Relaxed structures: Ibam SiSe2(100) on Pmc21 AlGaN2(100) [wurtzite (11-20)]

2 cells of SiSe2(100) on 4 of AlGaN2(100), with [011] along [010]; the film is strained by +2.5% and −4.3% in the plane and +0.7% along its normal. The learned potential PET-MAD placed the film on the substrate, for up to three pairs of terminations. DFT then relaxed up to 6 Å on each side of the interface, with the rest of the substrate held and the rest of the film rigid, and the same atoms of each slab alone.

The interface (48 Al, 48 Ga, 96 N, 48 Se and 24 Si atoms), relaxed in r2SCAN+rVV10:
264
Lattice="0 10.8702 0 -10.1755 -5.4351 0 0 0 50.4" pbc="T T F"
N -9.56 -4.488 6.511
N -7.017 -0.95 6.511
N -1.93 -0.95 6.511
N -9.56 0.947 6.511
N -4.472 0.947 6.511
N -7.017 4.485 6.511
N -1.93 4.485 6.511
N -4.472 6.382 6.511
Ga -5.208 -0.74 6.69
Ga -7.752 0.736 6.69
Ga -2.664 0.736 6.69
Ga -5.208 4.695 6.69
Ga -0.12 4.695 6.69
Ga -7.752 6.171 6.69
Ga -2.664 6.171 6.69
Ga -0.12 10.13 6.69
Al -10.172 -3.599 8.018
N -6.972 -3.59 8.043
N -9.519 -1.846 8.044
Al -7.631 -1.838 8.017
N -4.431 -1.847 8.044
Al -10.172 1.836 8.018
N -6.972 1.845 8.043
Al -5.084 1.836 8.018
N -1.884 1.845 8.043
N -9.519 3.589 8.044
Al -7.631 3.597 8.017
N -4.431 3.589 8.044
Al -2.543 3.597 8.017
Al -5.084 7.271 8.018
N -1.884 7.28 8.043
Al -2.543 9.032 8.017
N -9.597 -4.483 9.62
N -7.054 -0.954 9.62
N -1.966 -0.954 9.62
Ga -5.092 -0.907 9.644
Ga -7.635 0.906 9.644
Ga -2.547 0.906 9.644
N -9.597 0.953 9.62
N -4.509 0.953 9.62
N -7.054 4.481 9.62
Ga -5.092 4.528 9.644
N -1.966 4.481 9.62
Ga -0.004 4.528 9.644
Ga -7.635 6.341 9.644
Ga -2.547 6.341 9.644
N -4.509 6.388 9.62
Ga -0.004 9.963 9.644
N -6.981 -3.585 11.193
N -9.526 -1.85 11.194
N -4.438 -1.85 11.194
Al -7.634 -1.818 11.195
Al -5.09 1.818 11.195
Al -0.002 1.818 11.195
N -6.981 1.85 11.193
N -1.894 1.85 11.193
N -9.526 3.585 11.194
Al -7.634 3.617 11.195
N -4.438 3.585 11.194
Al -2.546 3.617 11.195
Al -5.09 7.253 11.195
N -1.894 7.285 11.193
Al -0.002 7.253 11.195
Al -2.546 9.052 11.195
N -9.595 -4.491 12.763
N -7.051 -0.944 12.763
Ga -5.09 -0.915 12.763
N -1.963 -0.944 12.763
N -9.595 0.944 12.763
Ga -7.634 0.915 12.763
N -4.507 0.944 12.763
Ga -2.546 0.915 12.763
N -7.051 4.491 12.763
Ga -5.09 4.52 12.763
N -1.963 4.491 12.763
Ga -0.002 4.52 12.763
Ga -7.634 6.35 12.763
N -4.507 6.379 12.763
Ga -2.546 6.35 12.763
Ga -0.002 9.955 12.763
N -6.976 -3.581 14.333
N -9.52 -1.854 14.333
N -4.433 -1.854 14.333
Al -7.632 -1.816 14.333
Al -5.088 1.816 14.333
Al 0 1.816 14.333
N -6.976 1.854 14.333
N -1.889 1.854 14.333
N -9.52 3.581 14.333
Al -7.632 3.619 14.333
N -4.433 3.581 14.333
Al -2.544 3.619 14.333
Al -5.088 7.251 14.333
N -1.889 7.289 14.333
Al 0 7.251 14.333
Al -2.544 9.054 14.333
N -9.595 -4.491 15.904
N -7.051 -0.944 15.904
Ga -5.09 -0.915 15.904
N -1.963 -0.944 15.904
N -9.595 0.944 15.904
Ga -7.634 0.915 15.904
N -4.507 0.944 15.904
Ga -2.546 0.915 15.904
N -7.051 4.491 15.904
Ga -5.09 4.52 15.904
N -1.963 4.491 15.904
Ga -0.002 4.52 15.904
Ga -7.634 6.35 15.904
N -4.507 6.379 15.904
Ga -2.546 6.35 15.904
Ga -0.002 9.955 15.904
N -6.976 -3.581 17.475
N -9.52 -1.854 17.475
N -4.433 -1.854 17.475
Al -7.632 -1.816 17.475
Al -5.088 1.816 17.475
Al 0 1.816 17.475
N -6.976 1.854 17.475
N -1.889 1.854 17.475
N -9.52 3.581 17.475
Al -7.632 3.619 17.475
N -4.433 3.581 17.475
Al -2.544 3.619 17.475
Al -5.088 7.251 17.475
N -1.889 7.289 17.475
Al 0 7.251 17.475
Al -2.544 9.054 17.475
N -9.589 -4.499 19.041
N -7.044 -0.939 19.038
Ga -5.086 -0.916 19.046
N -1.957 -0.942 19.047
N -9.588 0.939 19.038
Ga -7.63 0.916 19.044
N -4.499 0.942 19.042
Ga -2.54 0.913 19.049
N -7.046 4.498 19.041
Ga -5.087 4.523 19.048
N -1.958 4.494 19.041
Ga 0.001 4.519 19.045
Ga -7.63 6.353 19.048
N -4.505 6.378 19.047
Ga -2.547 6.351 19.041
Ga 0 9.952 19.05
Al -10.171 -3.626 20.599
N -6.981 -3.592 20.621
N -9.52 -1.855 20.613
Al -7.625 -1.821 20.598
N -4.431 -1.841 20.617
Al -5.081 1.829 20.592
N -1.89 1.839 20.625
N -6.975 1.856 20.611
N -9.526 3.593 20.63
Al -7.633 3.625 20.599
N -4.437 3.602 20.628
Al -2.541 3.612 20.596
Al -5.09 7.259 20.611
N -1.894 7.278 20.604
Al -0.003 7.255 20.593
Al -2.538 9.051 20.611
N -9.579 -4.502 22.194
Ga -10.155 -0.909 22.209
N -7.028 -0.929 22.161
Ga -5.068 -0.894 22.216
N -1.952 -0.938 22.207
N -9.58 0.931 22.161
Ga -7.628 0.902 22.201
Ga -2.527 0.903 22.249
N -4.489 0.958 22.186
N -7.051 4.502 22.197
N -1.943 4.486 22.182
Ga -5.089 4.551 22.245
Ga -2.552 6.33 22.201
N -4.507 6.387 22.204
Ga -7.617 6.361 22.251
Ga -0.001 9.956 22.255
Al -5.191 2.016 23.533
Al -0.081 1.995 23.55
Al -2.644 3.447 23.549
Al -7.765 3.452 23.546
Al -7.657 -1.922 23.615
Al -0.103 7.346 23.584
Al -5.151 7.417 23.634
Al -2.619 8.905 23.622
N -6.965 1.856 23.744
N -1.9 7.259 23.699
N -6.942 -3.571 23.764
N -9.457 -1.839 23.753
N -4.404 -1.802 23.757
N -1.846 1.853 23.781
N -9.529 3.555 23.788
N -4.407 3.609 23.779
Se -6.465 -0.366 25.471
Se -0.225 5.541 25.515
Se -4.995 6.993 26.331
Se -1.667 9.166 26.297
Si -8.417 -0.072 26.71
Si -6.13 -1.995 27.077
Si -0.575 7.243 27.064
Si -3.327 8.112 27.499
Se -8.611 1.9 27.896
Se -8.244 -2.02 27.954
Se -4.622 -1.318 28.67
Se -2.068 6.676 28.713
Se -5.205 2.307 29.144
Se -1.524 3.024 29.146
Se -6.629 5.767 29.184
Se -0.107 10.429 29.182
Si -3.365 2.665 30.437
Si -0.82 1.301 30.456
Si -5.912 4.025 30.457
Si -8.457 5.381 30.468
Se -9.157 -3.759 31.747
Se -2.666 0.932 31.743
Se -7.754 3.649 31.743
Se -4.069 4.394 31.747
Se -6.611 0.322 32.182
Se -0.123 5.008 32.184
Se -5.211 7.726 32.184
Se -1.523 8.474 32.182
Si -5.911 -1.412 33.481
Si -8.454 -0.054 33.471
Si -0.823 6.741 33.481
Si -3.367 8.098 33.471
Se -7.754 -1.786 34.768
Se -4.069 -1.041 34.772
Se -9.157 1.676 34.772
Se -2.666 6.367 34.768
Se -5.211 2.291 35.209
Se -1.523 3.039 35.208
Se -6.611 5.757 35.208
Se -0.123 10.443 35.209
Si -0.823 1.306 36.506
Si -3.367 2.663 36.496
Si -5.911 4.024 36.506
Si -8.454 5.381 36.496
Se -9.157 -3.759 37.797
Se -2.666 0.932 37.794
Se -7.754 3.649 37.794
Se -4.069 4.394 37.797
Se -6.611 0.322 38.233
Se -0.123 5.008 38.234
Se -5.211 7.726 38.234
Se -1.523 8.474 38.233
Si -5.909 -1.41 39.525
Si -8.454 -0.055 39.511
Si -0.822 6.742 39.525
Si -3.366 8.098 39.511
Se -7.751 -1.782 40.808
Se -4.068 -1.042 40.809
Se -9.156 1.676 40.809
Se -2.663 6.37 40.808
Se -5.23 2.255 41.373
Se -1.524 3.052 41.357
Se -6.612 5.769 41.357
Se -0.142 10.408 41.373
Si -0.831 1.302 42.631
Si -3.373 2.655 42.625
Si -5.918 4.019 42.631
Si -8.461 5.373 42.625
Se -9.152 -3.736 43.888
Se -2.678 0.907 43.899
Se -7.765 3.625 43.899
Se -4.064 4.416 43.888

The strained slab of Ibam SiSe2(100) alone (48 Se and 24 Si atoms), relaxed in r2SCAN+rVV10:
72
Lattice="0 10.8702 0 -10.1755 -5.4351 0 0 0 32" pbc="T T F"
Se -6.609 0.337 7.102
Se -0.134 4.989 7.093
Se -5.222 7.701 7.098
Se -1.526 8.496 7.107
Si -5.919 -1.42 8.372
Si -8.462 -0.058 8.362
Si -0.829 6.737 8.37
Si -3.375 8.093 8.367
Se -7.776 -1.821 9.625
Se -4.071 -1.028 9.641
Se -9.153 1.694 9.634
Se -2.681 6.334 9.629
Se -5.207 2.296 10.174
Se -1.525 3.035 10.176
Se -6.614 5.753 10.176
Se -0.119 10.448 10.174
Si -0.823 1.303 11.473
Si -3.367 2.666 11.461
Si -5.911 4.022 11.473
Si -8.455 5.383 11.462
Se -9.158 -3.758 12.756
Se -2.667 0.933 12.752
Se -7.754 3.65 12.752
Se -4.07 4.395 12.756
Se -6.612 0.323 13.191
Se -0.124 5.01 13.192
Se -5.212 7.727 13.192
Se -1.524 8.475 13.191
Si -5.912 -1.41 14.489
Si -8.455 -0.053 14.479
Si -0.824 6.742 14.489
Si -3.368 8.099 14.479
Se -7.754 -1.785 15.777
Se -4.07 -1.04 15.781
Se -9.158 1.677 15.781
Se -2.667 6.368 15.777
Se -5.212 2.292 16.217
Se -1.524 3.04 16.216
Se -6.612 5.758 16.216
Se -0.124 10.445 16.217
Si -0.824 1.307 17.514
Si -3.368 2.664 17.505
Si -5.912 4.025 17.514
Si -8.455 5.382 17.505
Se -9.158 -3.758 18.806
Se -2.667 0.933 18.802
Se -7.754 3.65 18.802
Se -4.07 4.395 18.806
Se -6.612 0.323 19.241
Se -0.124 5.01 19.242
Se -5.212 7.727 19.242
Se -1.524 8.475 19.241
Si -5.91 -1.409 20.533
Si -8.455 -0.054 20.52
Si -0.822 6.744 20.533
Si -3.367 8.099 20.52
Se -7.751 -1.781 21.817
Se -4.069 -1.04 21.817
Se -9.157 1.677 21.817
Se -2.664 6.372 21.817
Se -5.231 2.257 22.381
Se -1.525 3.053 22.366
Se -6.613 5.77 22.366
Se -0.143 10.409 22.381
Si -0.832 1.303 23.64
Si -3.374 2.656 23.633
Si -5.919 4.02 23.64
Si -8.462 5.374 23.633
Se -9.153 -3.735 24.896
Se -2.679 0.908 24.907
Se -7.766 3.626 24.907
Se -4.065 4.417 24.896

The interface (48 Al, 48 Ga, 96 N, 48 Se and 24 Si atoms), relaxed in r2SCAN+rVV10:
264
Lattice="0 10.8702 0 -10.1755 -5.4351 0 0 0 51.2" pbc="T T F"
N -6.941 -3.591 6.835
N -9.486 -1.843 6.835
N -4.398 -1.843 6.835
N -6.941 1.844 6.835
N -1.853 1.844 6.835
N -9.486 3.592 6.835
N -4.398 3.591 6.835
N -1.853 7.279 6.835
Al -7.726 -1.994 7.05
Al -5.182 1.993 7.047
Al -0.094 1.993 7.047
Al -7.726 3.441 7.05
Al -2.639 3.441 7.05
Al -5.182 7.428 7.047
Al -0.094 7.428 7.047
Al -2.639 8.876 7.05
N -9.578 -4.498 8.403
Ga -10.166 -0.901 8.352
N -7.035 -0.938 8.405
Ga -5.078 -0.901 8.352
N -1.947 -0.938 8.405
N -9.578 0.937 8.403
Ga -7.622 0.9 8.351
N -4.49 0.937 8.403
Ga -2.534 0.9 8.351
Ga -10.166 4.534 8.352
N -7.035 4.497 8.405
Ga -5.078 4.534 8.352
N -1.947 4.497 8.405
Ga -7.622 6.335 8.351
Ga -2.534 6.335 8.351
N -4.49 6.372 8.403
Al -10.173 -3.616 9.993
N -6.981 -3.594 9.969
N -9.526 -1.842 9.969
Al -7.63 -1.82 9.994
N -4.438 -1.842 9.969
Al -10.173 1.819 9.993
N -6.981 1.842 9.969
Al -5.085 1.819 9.993
N -1.893 1.842 9.969
N -9.526 3.593 9.969
Al -7.63 3.615 9.994
N -4.438 3.593 9.969
Al -2.542 3.615 9.994
Al -5.085 7.254 9.993
N -1.893 7.277 9.969
Al -2.542 9.05 9.994
N -9.587 -4.495 11.546
Ga -10.172 -0.914 11.543
N -7.043 -0.941 11.547
Ga -5.084 -0.914 11.543
N -1.956 -0.941 11.547
N -9.587 0.94 11.546
Ga -7.629 0.913 11.543
N -4.5 0.94 11.546
Ga -2.541 0.913 11.543
Ga -10.172 4.521 11.543
N -7.043 4.494 11.547
Ga -5.084 4.521 11.543
N -1.956 4.494 11.547
Ga -7.629 6.348 11.543
Ga -2.541 6.348 11.543
N -4.5 6.375 11.546
N -6.976 -3.581 13.112
N -9.52 -1.854 13.112
N -4.433 -1.854 13.112
Al -7.632 -1.816 13.112
Al -5.088 1.816 13.112
Al 0 1.816 13.112
N -6.976 1.854 13.112
N -1.889 1.854 13.112
N -9.52 3.581 13.112
Al -7.632 3.619 13.112
N -4.433 3.581 13.112
Al -2.544 3.619 13.112
Al -5.088 7.251 13.112
N -1.889 7.289 13.112
Al 0 7.251 13.112
Al -2.544 9.054 13.112
N -9.595 -4.491 14.682
N -7.051 -0.944 14.682
Ga -5.09 -0.915 14.682
N -1.963 -0.944 14.682
N -9.595 0.944 14.682
Ga -7.634 0.915 14.682
N -4.507 0.944 14.682
Ga -2.546 0.915 14.682
N -7.051 4.491 14.682
Ga -5.09 4.52 14.682
N -1.963 4.491 14.682
Ga -0.002 4.52 14.682
Ga -7.634 6.35 14.682
N -4.507 6.379 14.682
Ga -2.546 6.35 14.682
Ga -0.002 9.955 14.682
N -6.976 -3.581 16.253
N -9.52 -1.854 16.253
N -4.433 -1.854 16.253
Al -7.632 -1.816 16.253
Al -5.088 1.816 16.253
Al 0 1.816 16.253
N -6.976 1.854 16.253
N -1.889 1.854 16.253
N -9.52 3.581 16.253
Al -7.632 3.619 16.253
N -4.433 3.581 16.253
Al -2.544 3.619 16.253
Al -5.088 7.251 16.253
N -1.889 7.289 16.253
Al 0 7.251 16.253
Al -2.544 9.054 16.253
N -9.595 -4.491 17.824
N -7.051 -0.944 17.824
Ga -5.09 -0.915 17.824
N -1.963 -0.944 17.824
N -9.595 0.944 17.824
Ga -7.634 0.915 17.824
N -4.507 0.944 17.824
Ga -2.546 0.915 17.824
N -7.051 4.491 17.824
Ga -5.09 4.52 17.824
N -1.963 4.491 17.824
Ga -0.002 4.52 17.824
Ga -7.634 6.35 17.824
N -4.507 6.379 17.824
Ga -2.546 6.35 17.824
Ga -0.002 9.955 17.824
N -6.979 -3.586 19.396
N -4.435 -1.854 19.393
N -9.522 -1.848 19.394
Al -7.63 -1.819 19.397
N -6.98 1.849 19.394
Al -5.087 1.816 19.395
Al -0.001 1.817 19.395
N -1.892 1.851 19.392
N -9.526 3.588 19.398
Al -7.635 3.618 19.392
N -4.436 3.585 19.395
Al -2.546 3.618 19.394
Al -5.088 7.249 19.4
N -1.892 7.287 19.394
Al -0.001 7.256 19.397
Al -2.544 9.055 19.397
Ga -0.003 4.536 20.945
N -9.592 -4.482 20.96
N -7.05 -0.953 20.967
N -1.966 -0.95 20.964
Ga -5.09 -0.918 20.953
Ga -7.635 0.906 20.951
N -4.505 0.94 20.957
Ga -2.543 0.908 20.959
N -9.596 0.96 20.971
N -7.054 4.484 20.952
Ga -5.096 4.525 20.958
N -1.962 4.494 20.957
Ga -7.635 6.343 20.958
N -4.511 6.384 20.972
Ga -2.552 6.351 20.953
Ga -0.009 9.966 20.964
N -4.424 -1.867 22.55
N -9.508 -1.835 22.543
N -6.961 1.849 22.544
N -1.874 1.864 22.525
Al -7.637 3.603 22.548
N -4.425 3.577 22.54
Al -10.165 -3.594 22.555
N -6.971 -3.581 22.553
Al -7.62 -1.828 22.58
Al -5.069 1.821 22.551
N -9.522 3.594 22.556
Al -2.542 3.607 22.55
Al -5.09 7.248 22.589
N -1.888 7.292 22.554
Al 0.001 7.281 22.579
Al -2.535 9.058 22.583
Ga -5.181 -0.756 23.906
Ga -7.739 0.754 23.91
Ga -0.113 4.706 23.892
Ga -7.74 6.197 23.937
Ga -2.681 6.195 23.907
Ga -2.585 0.812 23.986
N -7.045 4.492 24.033
Ga -5.201 4.617 23.968
Ga -0.083 10.109 23.984
N -9.561 -4.46 24.07
N -7.001 -0.932 24.088
N -1.926 -0.92 24.072
N -4.439 0.929 24.058
N -9.555 0.954 24.091
N -1.934 4.507 24.066
N -4.495 6.342 24.102
Se -1.49 2.278 25.983
Se -5.408 2.673 25.971
Se -10.152 4.122 26.648
Se -6.785 6.154 26.952
Si -3.479 2.354 27.196
Si -1.135 0.518 27.444
Si -5.803 4.189 27.686
Si -8.535 5.117 27.989
Se -3.285 0.267 28.171
Se -3.707 4.144 28.632
Se -9.871 -4.316 29.124
Se -7.416 3.556 29.196
Se -6.507 0.066 29.62
Se -0.014 4.782 29.62
Se -5.063 7.476 29.651
Se -1.407 8.253 29.66
Si -5.788 -1.656 30.927
Si -8.348 -0.296 30.911
Si -0.706 6.505 30.931
Si -3.24 7.867 30.939
Se -7.635 -2.023 32.215
Se -3.951 -1.279 32.219
Se -9.039 1.439 32.219
Se -2.548 6.129 32.215
Se -5.092 2.053 32.655
Se -1.405 2.802 32.654
Se -6.492 5.519 32.654
Se -0.005 10.206 32.655
Si -3.248 2.426 33.943
Si -8.336 5.143 33.943
Si -0.705 1.068 33.952
Si -5.793 3.786 33.952
Se -9.039 -3.996 35.244
Se -2.548 0.694 35.24
Se -7.635 3.412 35.24
Se -3.951 4.156 35.244
Se -6.492 0.084 35.679
Se -0.005 4.771 35.681
Se -5.092 7.488 35.681
Se -1.405 8.237 35.679
Si -5.793 -1.649 36.977
Si -8.336 -0.292 36.968
Si -0.705 6.503 36.977
Si -3.248 7.861 36.968
Se -7.635 -2.023 38.265
Se -3.951 -1.279 38.269
Se -9.039 1.439 38.269
Se -2.548 6.129 38.265
Se -5.092 2.053 38.706
Se -1.405 2.802 38.705
Se -6.492 5.519 38.705
Se -0.005 10.206 38.706
Si -0.703 1.07 39.996
Si -3.248 2.425 39.983
Si -5.791 3.787 39.996
Si -8.335 5.143 39.983
Se -9.038 -3.997 41.28
Se -2.545 0.698 41.28
Se -7.632 3.415 41.28
Se -3.95 4.156 41.28
Se -6.494 0.097 41.829
Se -0.024 4.736 41.844
Se -5.112 7.453 41.844
Se -1.406 8.249 41.829
Si -5.8 -1.653 43.103
Si -8.343 -0.3 43.096
Si -0.712 6.499 43.103
Si -3.255 7.853 43.096
Se -7.647 -2.048 44.37
Se -3.946 -1.256 44.359
Se -9.034 1.461 44.359
Se -2.559 6.105 44.37
